Relaxed structures: P-31c Ti6O(0001) on Fm-3m Cu(111)

1 cell of Ti6O(0001) on 4 of Cu(111), with [2-1-10] along [10-1]; the film is strained by −1.0% and −1.0% in the plane and +0.5% along its normal. The learned potential PET-MAD placed the film on the substrate, for up to three pairs of terminations. DFT then relaxed up to 6 Å on each side of the interface, with the rest of the substrate held and the rest of the film rigid, and the same atoms of each slab alone.

The interface (24 Cu, 3 O and 18 Ti atoms), relaxed in r2SCAN+rVV10:
45
Lattice="5.0479 0 0 -2.5239 4.3716 0 0 0 38.4" pbc="T T F"
Cu 1.262 0.724 6.64
Cu 3.787 0.724 6.64
Cu 0.001 2.909 6.64
Cu 2.525 2.909 6.64
Cu 0 1.452 8.667
Cu 2.524 1.452 8.667
Cu -1.262 3.638 8.667
Cu 1.262 3.638 8.667
Cu 0.005 0.002 10.7
Cu 2.529 0.002 10.7
Cu -1.257 2.188 10.7
Cu 1.267 2.188 10.7
Cu 1.271 0.734 12.746
Cu 3.799 0.73 12.748
Cu 0.003 2.919 12.743
Cu 2.529 2.913 12.753
Cu 0.015 1.473 14.801
Cu 2.549 1.451 14.81
Cu 1.246 3.636 14.803
Cu -1.269 3.667 14.799
Cu 4.924 0.022 16.847
Cu 2.498 0.015 16.94
Cu 1.327 2.12 16.892
Cu -1.195 2.283 16.865
Ti 0.767 0.061 19.148
Ti 3.223 1.49 19.142
Ti 0.692 3.021 19.146
Ti 2.389 0.078 21.396
Ti -0.109 1.522 21.354
Ti 2.386 2.965 21.357
O 1.548 1.534 22.614
Ti 0.706 0.096 23.857
Ti 3.219 1.534 23.853
Ti 0.721 2.98 23.854
Ti 2.38 0.065 26.109
Ti -0.144 1.553 26.11
Ti 2.402 2.991 26.112
O -0.98 2.995 27.352
Ti 0.709 0.065 28.573
Ti 3.237 1.543 28.571
Ti 0.688 2.984 28.573
Ti 2.363 0.117 30.804
Ti -0.091 1.53 30.814
Ti 2.357 2.949 30.805
O 1.545 1.529 31.822

The strained slab of P-31c Ti6O(0001) alone (3 O and 18 Ti atoms), relaxed in r2SCAN+rVV10:
21
Lattice="5.0479 0 0 -2.5239 4.3716 0 0 0 25.92" pbc="T T F"
Ti 0.663 0.087 6.627
Ti 3.205 1.557 6.637
Ti 0.663 3.029 6.63
Ti 2.341 0.122 8.813
Ti -0.142 1.559 8.81
Ti 2.338 2.998 8.812
O 1.514 1.56 10.07
Ti 0.677 0.122 11.314
Ti 3.183 1.559 11.31
Ti 0.686 3.011 11.31
Ti 2.345 0.091 13.565
Ti -0.179 1.579 13.566
Ti 2.367 3.017 13.568
O -1.015 3.021 14.809
Ti 0.674 0.091 16.03
Ti 3.203 1.569 16.028
Ti 0.653 3.01 16.029
Ti 2.328 0.143 18.261
Ti -0.126 1.556 18.271
Ti 2.322 2.975 18.262
O 1.51 1.555 19.278
